Relaxed structures from a DFT study of Cr on Zr's site in free-standing monolayer 1T-ZrS2

They can include metastable forms and reference structures, such as a clean host or a free molecule. Learned potentials proposed many of the starting structures, and made any amorphous part.

A slab (CrS72Zr35, net moment 4 μB), relaxed in HSE06:
108
Lattice="22.0655 0 0 -11.0328 19.1093 0 0 0 19" pbc="T T F"
S 18.256 4.328 7.928
S 12.877 13.646 7.925
S 1.793 1.035 8.011
S 5.559 1.088 8.007
S 16.527 1.082 8.023
S 20.321 1.065 8.008
S 3.723 4.27 8.006
S 7.423 4.286 8.028
S 5.499 13.802 8.048
S 9.2 13.772 8.021
S 3.67 16.971 8.048
S 7.348 16.982 7.98
S 11.082 17.067 8.006
S 9.189 1.053 8.073
S 12.86 1.068 8.057
S 0.023 4.194 8.076
S 11.054 4.262 8.063
S 14.699 4.27 8.08
S -1.847 7.424 8.112
S 1.828 7.414 8.092
S 5.506 7.431 8.073
S 9.218 7.441 8.063
S 12.887 7.44 8.111
S 16.544 7.439 8.104
S -3.682 10.613 8.119
S -0.006 10.611 8.095
S 3.66 10.612 8.084
S 7.354 10.603 8.056
S 11.047 10.594 8.079
S 14.715 10.607 8.103
S -5.526 13.798 8.111
S -1.846 13.798 8.095
S 1.824 13.793 8.091
S -7.389 17.032 8.075
S -3.698 16.986 8.092
S -0.013 16.973 8.084
Zr 19.993 3.271 9.162
Zr 12.83 15.679 9.159
Cr 11 19.091 9.323
Zr 18.462 0.005 9.386
Zr 3.714 0.107 9.371
Zr 1.949 3.164 9.37
Zr 5.575 3.219 9.431
Zr 9.235 15.987 9.386
Zr 7.384 -0.002 9.531
Zr 9.212 3.192 9.495
Zr 12.845 3.184 9.504
Zr 16.458 3.159 9.507
Zr 0.001 6.335 9.529
Zr 3.69 6.396 9.531
Zr 7.371 6.382 9.495
Zr 11.044 6.376 9.532
Zr 1.83 9.546 9.527
Zr 9.181 9.532 9.503
Zr -1.828 9.557 9.528
Zr 5.521 9.573 9.495
Zr 16.542 9.55 9.549
Zr -3.671 12.748 9.527
Zr -0.001 12.739 9.548
Zr 3.672 12.739 9.512
Zr 10.964 12.674 9.505
Zr 7.345 12.77 9.454
Zr -5.547 15.942 9.527
Zr -1.851 15.921 9.527
Zr 1.835 15.919 9.512
Zr 5.536 15.936 9.486
Zr 0.018 19.104 9.495
Zr 3.699 19.085 9.456
Zr -3.705 6.435 9.568
Zr 14.699 6.37 9.563
Zr 12.866 9.545 9.562
Zr -7.312 12.682 9.566
S 18.459 2.159 10.805
S 11.101 14.907 10.803
S 9.273 18.093 10.763
S 7.365 2.143 10.92
S 11.034 2.118 10.938
S 14.712 2.099 10.94
S 3.782 2.184 10.853
S -1.86 5.161 10.859
S 1.841 5.215 10.908
S 5.538 5.307 10.92
S 9.188 5.305 10.938
S 7.351 8.497 10.938
S 5.53 11.686 10.923
S 9.174 11.692 10.938
S -7.494 14.918 10.857
S 3.698 14.874 10.927
S 7.405 14.893 10.873
S -5.596 18.096 10.908
S 1.852 18.055 10.924
S 5.568 18.075 10.874
S 12.86 5.292 10.976
S 16.547 5.279 10.953
S -3.674 8.486 11.004
S -0.003 8.452 10.959
S 3.682 8.483 10.957
S 11.013 8.492 10.976
S 14.704 8.49 10.991
S -5.521 11.685 11.003
S -1.849 11.672 10.97
S 1.844 11.669 10.965
S 12.845 11.691 10.951
S -3.715 14.881 10.959
S -0.005 14.872 10.965
S -1.846 18.056 10.957
S 0.55 1.514 11.075
S -9.448 18.831 11.074

A slab (CrS72Zr35, net moment 2 μB), relaxed in HSE06:
108
Lattice="22.0655 0 0 -11.0328 19.1093 0 0 0 19" pbc="T T F"
S 12.851 13.787 7.881
S 5.627 1.13 8.035
S 9.233 1.094 8.05
S 12.856 7.448 8.048
S -3.667 10.589 8.042
S 11.012 10.636 8.035
S 14.704 10.634 8.022
S -5.498 13.78 7.973
S -1.821 13.777 8.024
S 9.15 13.807 8.02
S -3.611 17.006 8.026
S 7.279 17.001 8.036
S -7.236 17.067 7.96
S 10.878 17.146 8.007
S 12.86 1.076 8.054
S 16.495 1.074 8.052
S 20.131 1.069 8.069
S 7.347 4.25 8.129
S 18.387 4.235 8.089
S 11.026 4.263 8.082
S 14.691 4.26 8.062
S -1.82 7.383 8.089
S 1.83 7.364 8.132
S 5.486 7.389 8.116
S 9.175 7.436 8.077
S 16.544 7.43 8.052
S 0.005 10.574 8.079
S 3.661 10.581 8.094
S 7.327 10.603 8.078
S 1.836 13.777 8.058
S 5.486 13.79 8.063
S 0.02 16.988 8.051
S 3.659 16.982 8.063
S 0.094 4.128 8.234
S 3.576 4.128 8.261
S 1.71 0.656 8.643
Zr 12.837 15.907 9.116
Zr -7.35 12.749 9.442
Zr 10.994 12.766 9.442
Zr -5.477 15.872 9.376
Zr 9.169 15.976 9.418
Zr 4.087 -0.001 9.495
Zr 7.535 -0.001 9.498
Zr 11.092 -0.001 9.5
Zr 14.699 0 9.498
Zr 18.322 0 9.498
Cr 21.639 0.002 9.498
Zr 9.219 3.209 9.548
Zr 12.868 3.204 9.509
Zr 16.522 3.192 9.496
Zr 18.367 6.347 9.511
Zr 7.372 6.383 9.549
Zr 11.036 6.391 9.508
Zr 14.694 6.388 9.487
Zr -1.848 9.541 9.504
Zr 1.828 9.524 9.535
Zr 5.508 9.554 9.532
Zr 9.185 9.567 9.496
Zr 12.861 9.583 9.464
Zr 16.541 9.553 9.468
Zr -3.66 12.724 9.452
Zr 0.004 12.717 9.492
Zr 3.662 12.72 9.512
Zr 7.335 12.761 9.486
Zr -1.814 15.899 9.453
Zr 1.835 15.904 9.49
Zr 5.49 15.916 9.502
Zr 20.2 3.133 9.579
Zr 5.555 3.235 9.623
Zr -0.039 6.343 9.559
Zr 3.682 6.358 9.558
Zr 1.801 3.202 9.883
S -9.323 18.454 10.355
S -7.456 14.979 10.739
S 11.127 14.981 10.763
S 11.053 2.12 10.948
S 14.692 2.125 10.935
S 12.868 5.331 10.942
S 16.519 5.318 10.935
S -3.706 8.504 10.921
S 11.038 8.534 10.921
S 14.693 8.527 10.905
S -5.546 11.718 10.884
S -1.857 11.672 10.923
S 5.512 11.678 10.947
S 9.213 11.726 10.91
S 12.864 11.744 10.868
S -0.005 14.845 10.918
S 3.659 14.848 10.937
S -3.685 14.858 10.872
S 7.356 14.874 10.907
S -1.801 18.015 10.95
S 1.829 18.033 10.944
S 5.462 18.035 10.945
S 9.099 18.041 10.926
S -0.158 1.963 10.991
S 3.793 2.039 11.035
S 7.42 2.101 10.973
S 18.311 2.107 10.961
S -1.885 5.301 10.977
S 5.533 5.326 11.027
S 9.211 5.33 10.976
S -0.021 8.472 10.965
S 3.671 8.473 10.978
S 7.365 8.518 10.958
S 1.824 11.66 10.951
S -5.409 17.979 10.959
S 1.817 5.321 11.119

A slab (CrS72Zr35, charge +2, net moment 2 μB), relaxed in rev-vdW-DF2:
108
Lattice="21.9866 0 0 -10.9933 19.041 0 0 0 19" pbc="T T F"
S 12.785 13.711 7.808
S -5.494 13.722 7.882
S -1.814 13.733 7.925
S -3.608 16.995 7.947
S -7.236 17.054 7.877
S 10.817 17.157 7.939
S -3.664 10.53 7.979
S 0.01 10.518 8.008
S 3.665 10.523 8.049
S 10.968 10.578 8.037
S 14.631 10.569 7.993
S 1.845 13.728 7.967
S 5.485 13.731 7.991
S 9.121 13.73 7.951
S 0.024 16.968 7.98
S 3.657 16.96 8.001
S 7.249 16.992 7.971
S 9.201 1.124 8.071
S 12.839 1.104 8.065
S 16.484 1.1 8.05
S 20.148 1.079 8.097
S 5.576 1.162 8.07
S 10.984 4.249 8.15
S 14.642 4.239 8.115
S 18.343 4.193 8.147
S -1.813 7.325 8.079
S 1.833 7.307 8.132
S 9.144 7.391 8.135
S 12.802 7.401 8.094
S 16.476 7.38 8.063
S 7.311 10.545 8.069
S 7.309 4.231 8.203
S 5.474 7.336 8.155
S 0.086 4.068 8.294
S 3.547 4.097 8.332
S 1.619 0.695 8.657
Zr 12.791 15.843 9.015
Zr -5.462 15.819 9.264
Zr 9.139 15.885 9.284
Zr -7.328 12.7 9.385
Zr -3.649 12.677 9.367
Zr 0.006 12.667 9.404
Zr 10.959 12.714 9.43
Zr -1.804 15.835 9.364
Zr 1.836 15.841 9.405
Zr 5.476 15.834 9.424
Zr 4.01 -0.001 9.493
Zr 7.483 0 9.494
Zr 11.036 0 9.497
Zr 14.616 0 9.5
Zr 18.185 0 9.503
Cr 21.477 -0.001 9.505
Zr 18.299 6.333 9.535
Zr 14.642 6.371 9.548
Zr -1.843 9.507 9.466
Zr 1.821 9.492 9.506
Zr 5.489 9.523 9.54
Zr 9.15 9.533 9.535
Zr 12.815 9.549 9.496
Zr 16.482 9.518 9.46
Zr 3.648 12.67 9.453
Zr 7.306 12.708 9.47
Zr 9.188 3.206 9.633
Zr 12.829 3.201 9.594
Zr 16.47 3.206 9.576
Zr -0.035 6.328 9.573
Zr 3.665 6.34 9.615
Zr 7.343 6.364 9.63
Zr 10.999 6.374 9.594
Zr 5.53 3.221 9.727
Zr 20.133 3.156 9.726
Zr 1.796 3.198 9.984
S -9.371 18.344 10.345
S -7.443 14.946 10.665
S 11.083 14.973 10.709
S -5.519 11.706 10.844
S -3.686 14.812 10.792
S -0.011 14.793 10.848
S -3.683 8.498 10.933
S 1.808 11.641 10.906
S -1.85 11.652 10.864
S 5.482 11.661 10.939
S 9.181 11.715 10.924
S 12.828 11.734 10.87
S 3.648 14.802 10.885
S 7.346 14.847 10.859
S -5.418 17.88 10.919
S -1.795 17.918 10.922
S 1.843 17.938 10.933
S 9.152 17.961 10.912
S 7.383 2.044 11.045
S 18.241 2.049 11.034
S 11.016 2.072 11.016
S 14.649 2.082 10.999
S 12.837 5.313 11.032
S 16.477 5.31 11.011
S -0.025 8.464 10.965
S 3.638 8.471 11.007
S 7.329 8.51 11.021
S 11.003 8.522 10.993
S 14.658 8.518 10.952
S 5.487 17.94 10.952
S -0.174 1.885 11.07
S 3.757 1.983 11.113
S -1.871 5.313 11.055
S 5.5 5.316 11.114
S 9.178 5.308 11.072
S 1.793 5.33 11.192

A slab (CrS72Zr35, charge +1, net moment 3 μB), relaxed in r2SCAN+rVV10:
108
Lattice="22.0701 0 0 -11.035 19.1132 0 0 0 19" pbc="T T F"
S 12.849 13.781 7.867
S -7.246 17.078 7.931
S 5.619 1.144 8.045
S -3.669 10.586 8.028
S 11.015 10.638 8.036
S 14.701 10.632 8.018
S -5.504 13.775 7.959
S -1.821 13.779 8.006
S 1.841 13.78 8.042
S 5.492 13.796 8.05
S 9.154 13.812 8.013
S -3.617 17.026 8.004
S 0.022 17 8.034
S 3.663 16.991 8.05
S 7.284 17.01 8.024
S 10.872 17.161 7.988
S 9.234 1.104 8.059
S 12.866 1.084 8.056
S 16.505 1.076 8.05
S 20.147 1.069 8.062
S 18.394 4.232 8.091
S 7.346 4.255 8.144
S 11.025 4.267 8.094
S 14.693 4.262 8.066
S -1.82 7.376 8.087
S 1.832 7.361 8.129
S 5.491 7.388 8.124
S 9.179 7.438 8.092
S 12.858 7.446 8.06
S 16.548 7.427 8.056
S 0.006 10.573 8.061
S 3.667 10.582 8.081
S 7.332 10.604 8.073
S 0.104 4.118 8.24
S 3.575 4.127 8.274
S 1.686 0.663 8.64
Zr 12.831 15.911 9.084
Zr -5.482 15.873 9.343
Zr -7.357 12.749 9.438
Zr -3.661 12.72 9.437
Zr 10.992 12.774 9.442
Zr -1.81 15.895 9.431
Zr 9.171 15.989 9.411
Zr 4.061 -0.001 9.482
Zr 7.533 -0.001 9.494
Zr 11.102 0 9.498
Zr 14.715 -0.001 9.499
Zr 18.337 0 9.499
Cr 21.628 -0.002 9.498
Zr 12.878 3.203 9.522
Zr 16.532 3.19 9.502
Zr 18.374 6.339 9.521
Zr 11.047 6.397 9.526
Zr 14.704 6.386 9.5
Zr -1.849 9.536 9.499
Zr 1.83 9.525 9.528
Zr 16.545 9.546 9.47
Zr 5.51 9.566 9.531
Zr 9.187 9.576 9.503
Zr 12.865 9.587 9.473
Zr 0.012 12.714 9.473
Zr 3.669 12.726 9.5
Zr 7.339 12.772 9.48
Zr 1.842 15.909 9.476
Zr 5.496 15.922 9.496
Zr 20.207 3.123 9.589
Zr 5.552 3.24 9.647
Zr 9.225 3.217 9.566
Zr -0.043 6.338 9.559
Zr 3.679 6.363 9.561
Zr 7.375 6.392 9.563
Zr 1.797 3.201 9.914
S -9.345 18.452 10.354
S -7.458 14.989 10.721
S 11.139 14.994 10.759
S 14.698 2.121 10.949
S -3.704 8.507 10.929
S 11.041 8.538 10.94
S 14.702 8.53 10.92
S -5.544 11.726 10.876
S -1.856 11.675 10.909
S 1.823 11.666 10.94
S 5.513 11.685 10.945
S 9.215 11.736 10.915
S 12.868 11.751 10.871
S -0.011 14.845 10.905
S -3.691 14.86 10.852
S 3.658 14.85 10.933
S 7.359 14.881 10.909
S -5.425 17.974 10.935
S -1.804 18.009 10.934
S 1.83 18.029 10.941
S 5.47 18.036 10.947
S 9.111 18.043 10.937
S -0.162 1.95 11.01
S 7.415 2.083 10.987
S 11.056 2.111 10.964
S 18.319 2.1 10.974
S -1.88 5.299 10.987
S 5.531 5.334 11.037
S 9.214 5.331 10.992
S 12.876 5.331 10.958
S 16.527 5.315 10.95
S -0.02 8.474 10.965
S 3.666 8.48 10.983
S 7.365 8.525 10.973
S 3.79 2.026 11.051
S 1.815 5.33 11.133

A slab (CrS72Zr35, charge +1, net moment 3 μB), relaxed in rev-vdW-DF2:
108
Lattice="21.9866 0 0 -10.9933 19.041 0 0 0 19" pbc="T T F"
S 12.8 13.718 7.848
S -5.485 13.718 7.938
S -7.22 17.024 7.913
S 5.585 1.146 8.05
S 12.816 1.082 8.044
S 16.445 1.073 8.034
S 20.076 1.069 8.043
S 16.485 7.396 8.044
S -3.656 10.542 8.01
S 0.007 10.531 8.041
S 10.974 10.596 8.026
S 14.644 10.587 8.005
S -1.814 13.728 7.984
S 1.836 13.73 8.019
S 5.474 13.747 8.031
S 9.122 13.76 7.996
S 0.023 16.941 8.015
S 3.652 16.93 8.032
S -3.604 16.969 7.986
S 7.258 16.952 8.005
S 10.83 17.118 7.971
S 9.193 1.105 8.053
S 7.313 4.235 8.147
S 14.637 4.245 8.056
S 18.331 4.212 8.08
S 10.981 4.251 8.09
S -1.812 7.344 8.071
S 1.827 7.331 8.115
S 5.473 7.355 8.116
S 9.145 7.406 8.087
S 12.808 7.414 8.053
S 3.655 10.541 8.063
S 7.306 10.563 8.06
S 0.109 4.094 8.236
S 3.559 4.105 8.278
S 1.656 0.681 8.639
Zr 12.788 15.845 9.07
Zr -5.461 15.813 9.327
Zr -7.326 12.697 9.436
Zr -3.645 12.672 9.427
Zr 10.951 12.726 9.443
Zr -1.803 15.835 9.423
Zr 9.143 15.935 9.397
Zr 4.03 -0.001 9.495
Zr 7.501 -0.001 9.499
Zr 11.062 -0.001 9.498
Zr 14.666 -0.001 9.496
Zr 18.276 0 9.497
Cr 21.52 -0.001 9.5
Zr 12.83 3.189 9.527
Zr 16.472 3.176 9.5
Zr 18.307 6.309 9.52
Zr 11.007 6.372 9.537
Zr 14.65 6.36 9.504
Zr -1.841 9.501 9.493
Zr 1.824 9.49 9.523
Zr 5.492 9.534 9.529
Zr 9.152 9.539 9.505
Zr 12.817 9.549 9.476
Zr 16.485 9.505 9.469
Zr 0.014 12.667 9.461
Zr 3.657 12.679 9.491
Zr 7.314 12.73 9.475
Zr 1.837 15.851 9.468
Zr 5.479 15.863 9.493
Zr 20.136 3.105 9.6
Zr 9.19 3.204 9.577
Zr -0.042 6.314 9.555
Zr 3.667 6.343 9.564
Zr 7.348 6.367 9.574
Zr 5.531 3.226 9.673
Zr 1.793 3.195 9.931
S -9.336 18.361 10.36
S -7.434 14.935 10.722
S 11.101 14.945 10.763
S -3.688 8.475 10.938
S 14.649 8.497 10.934
S -1.847 11.633 10.912
S 1.816 11.626 10.944
S -5.52 11.683 10.884
S 9.18 11.697 10.926
S 12.82 11.708 10.884
S -3.68 14.805 10.853
S -0.011 14.789 10.907
S 3.645 14.795 10.938
S 7.336 14.828 10.915
S -5.411 17.895 10.946
S -1.8 17.935 10.945
S -0.165 1.923 11.029
S 7.389 2.069 11.013
S 11.017 2.098 10.981
S 14.646 2.109 10.961
S 18.249 2.087 10.989
S -1.872 5.279 11.001
S 9.179 5.311 11.016
S 12.83 5.309 10.977
S 16.467 5.291 10.963
S -0.019 8.444 10.973
S 3.651 8.453 10.994
S 7.337 8.498 10.989
S 11 8.509 10.957
S 5.491 11.645 10.953
S 1.824 17.957 10.95
S 5.451 17.967 10.958
S 9.08 17.971 10.954
S 3.772 2.013 11.083
S 5.508 5.321 11.063
S 1.806 5.322 11.152

A slab (CrS72Zr35, net moment 2 μB), relaxed in rev-vdW-DF2:
108
Lattice="21.9866 0 0 -10.9933 19.041 0 0 0 19" pbc="T T F"
S 1.712 0.987 8.042
S 16.508 1.043 8.044
S 5.481 1.05 8.025
S 0 4.246 8.01
S 3.651 4.219 8.021
S 7.325 4.228 8.047
S 14.658 4.229 8.045
S 18.331 4.226 8.025
S 10.992 10.579 8.042
S 9.159 13.776 8.04
S 12.827 13.763 8.024
S -7.315 16.918 8.014
S 7.327 16.923 8.049
S 12.826 1.05 8.062
S 20.265 0.983 8.059
S 9.154 1.053 8.059
S 10.989 4.228 8.057
S -1.83 7.407 8.067
S 1.821 7.41 8.062
S 5.49 7.402 8.054
S 9.157 7.402 8.054
S 12.823 7.403 8.054
S 16.497 7.401 8.057
S -3.659 10.582 8.074
S -0.003 10.582 8.086
S 3.657 10.585 8.076
S 7.323 10.583 8.057
S 14.658 10.587 8.056
S -1.831 13.749 8.087
S -5.494 13.755 8.07
S 1.83 13.751 8.091
S 5.491 13.763 8.075
S -3.667 16.914 8.068
S 0.001 16.917 8.08
S 3.67 16.915 8.077
S 10.985 17.056 8.058
Zr 1.798 3.122 9.438
Zr 20.182 3.105 9.422
Zr 12.781 15.924 9.422
Zr -7.391 19.037 9.442
Cr 0.058 0.031 9.508
Zr 18.412 0 9.491
Zr 5.476 3.161 9.476
Zr 9.156 3.167 9.508
Zr 12.833 3.167 9.502
Zr 16.511 3.154 9.477
Zr -3.646 6.327 9.514
Zr -0.005 6.323 9.523
Zr 3.649 6.335 9.49
Zr 7.321 6.346 9.505
Zr 10.997 6.349 9.51
Zr 14.669 6.344 9.501
Zr -5.495 9.52 9.505
Zr -1.831 9.514 9.533
Zr 1.831 9.515 9.529
Zr 5.496 9.529 9.51
Zr 9.16 9.53 9.498
Zr 12.829 9.531 9.5
Zr -7.336 12.718 9.515
Zr -3.669 12.698 9.534
Zr 0.004 12.696 9.549
Zr 3.674 12.702 9.539
Zr 7.343 12.726 9.502
Zr 10.987 12.72 9.473
Zr -5.52 15.874 9.53
Zr -1.837 15.869 9.534
Zr 1.844 15.871 9.541
Zr 5.526 15.884 9.541
Zr 9.206 15.944 9.49
Zr -3.682 19.033 9.498
Zr 0.008 19.036 9.516
Zr 3.7 19.036 9.507
S 0.005 1.984 10.872
S 3.626 2.095 10.916
S 7.302 2.115 10.946
S 14.675 2.119 10.949
S 18.354 2.12 10.929
S -1.826 5.233 10.937
S 1.827 5.234 10.934
S 5.481 5.269 10.942
S 16.493 5.271 10.946
S 9.173 11.649 10.945
S 12.809 11.648 10.944
S -7.376 14.841 10.94
S 11.013 14.833 10.928
S -5.549 18.006 10.94
S -9.273 18.05 10.874
S 9.281 18.051 10.897
S 10.991 2.119 10.96
S 9.153 5.286 10.957
S 12.827 5.285 10.955
S -3.674 8.446 10.965
S -0.001 8.445 10.975
S 3.667 8.439 10.961
S 7.331 8.46 10.956
S 10.99 8.467 10.953
S 14.652 8.46 10.954
S -5.517 11.635 10.966
S -1.841 11.631 10.987
S 1.837 11.629 10.987
S 5.514 11.634 10.967
S -3.68 14.817 10.979
S -0.003 14.816 10.99
S 3.675 14.815 10.987
S 7.366 14.827 10.96
S -1.852 17.997 10.966
S 1.839 17.998 10.971
S 5.531 18.005 10.961

A slab (CrS72Zr35, charge -1, net moment 3 μB), relaxed in rev-vdW-DF2:
108
Lattice="21.9866 0 0 -10.9933 19.041 0 0 0 19" pbc="T T F"
S 5.473 1.034 8.034
S 9.155 1.041 8.039
S 12.832 1.041 8.04
S 16.514 1.035 8.035
S 3.632 4.223 8.034
S 7.325 4.229 8.011
S 10.993 4.219 8.009
S 14.662 4.229 8.012
S 18.355 4.223 8.036
S 5.479 7.408 8.04
S 9.151 7.411 8.009
S 12.836 7.411 8.009
S 16.508 7.408 8.041
S 7.317 10.592 8.039
S 10.994 10.583 8.012
S 14.67 10.592 8.041
S 9.153 13.784 8.034
S 12.834 13.785 8.035
S 1.734 1.001 8.073
S 20.252 1.002 8.074
S 0 4.235 8.059
S -1.814 7.403 8.077
S 1.814 7.403 8.076
S -3.652 10.585 8.072
S 0 10.585 8.092
S 3.652 10.585 8.07
S -1.826 13.748 8.092
S 1.826 13.748 8.091
S -5.489 13.768 8.076
S 5.489 13.769 8.074
S -7.326 16.923 8.058
S -3.675 16.91 8.075
S 0 16.911 8.07
S 3.675 16.911 8.075
S 7.326 16.924 8.058
S 10.994 17.039 8.074
Zr 5.468 3.157 9.444
Zr 16.517 3.159 9.445
Zr 10.994 6.347 9.439
Zr 10.992 12.726 9.445
Cr 0 0 9.5
Zr 3.57 -0.001 9.499
Zr 7.296 0 9.499
Zr 10.993 0 9.499
Zr 14.69 0 9.5
Zr 18.414 0.001 9.499
Zr -1.785 3.092 9.501
Zr 1.785 3.092 9.499
Zr 9.151 3.167 9.466
Zr 12.834 3.167 9.466
Zr -3.648 6.319 9.501
Zr 3.649 6.319 9.5
Zr 7.319 6.342 9.466
Zr 14.668 6.343 9.467
Zr -5.497 9.52 9.501
Zr -1.833 9.509 9.535
Zr 1.833 9.51 9.533
Zr 5.497 9.521 9.499
Zr 9.16 9.531 9.466
Zr 12.827 9.532 9.467
Zr -7.345 12.723 9.501
Zr -3.675 12.699 9.534
Zr 3.674 12.698 9.533
Zr 7.346 12.722 9.498
Zr -1.842 15.874 9.534
Zr 1.841 15.874 9.532
Zr 12.777 15.947 9.499
Zr 9.206 15.95 9.5
Zr 0.001 6.315 9.556
Zr 0 12.694 9.56
Zr -5.525 15.885 9.554
Zr 5.523 15.883 9.553
S 0.001 2.003 10.926
S 3.668 2.117 10.941
S 7.318 2.13 10.923
S 10.993 2.129 10.928
S 14.668 2.13 10.924
S 18.319 2.117 10.942
S 5.504 5.272 10.923
S 9.168 5.293 10.908
S 12.819 5.293 10.908
S 16.482 5.272 10.925
S 7.341 8.456 10.928
S 10.993 8.455 10.908
S 14.646 8.456 10.93
S 9.179 11.638 10.923
S 12.807 11.638 10.924
S 10.993 14.806 10.941
S -9.259 18.04 10.925
S 9.259 18.04 10.925
S -1.841 5.256 10.966
S 1.841 5.257 10.965
S -3.676 8.449 10.961
S 3.677 8.448 10.959
S 0.001 8.458 10.989
S -5.515 11.633 10.961
S -1.842 11.63 10.991
S 1.843 11.63 10.99
S 5.515 11.633 10.958
S -7.361 14.819 10.965
S -3.668 14.812 10.988
S 0.001 14.822 10.99
S 3.669 14.812 10.987
S 7.362 14.818 10.964
S -5.521 18.007 10.964
S -1.839 18.001 10.959
S 1.838 18 10.959
S 5.521 18.007 10.964
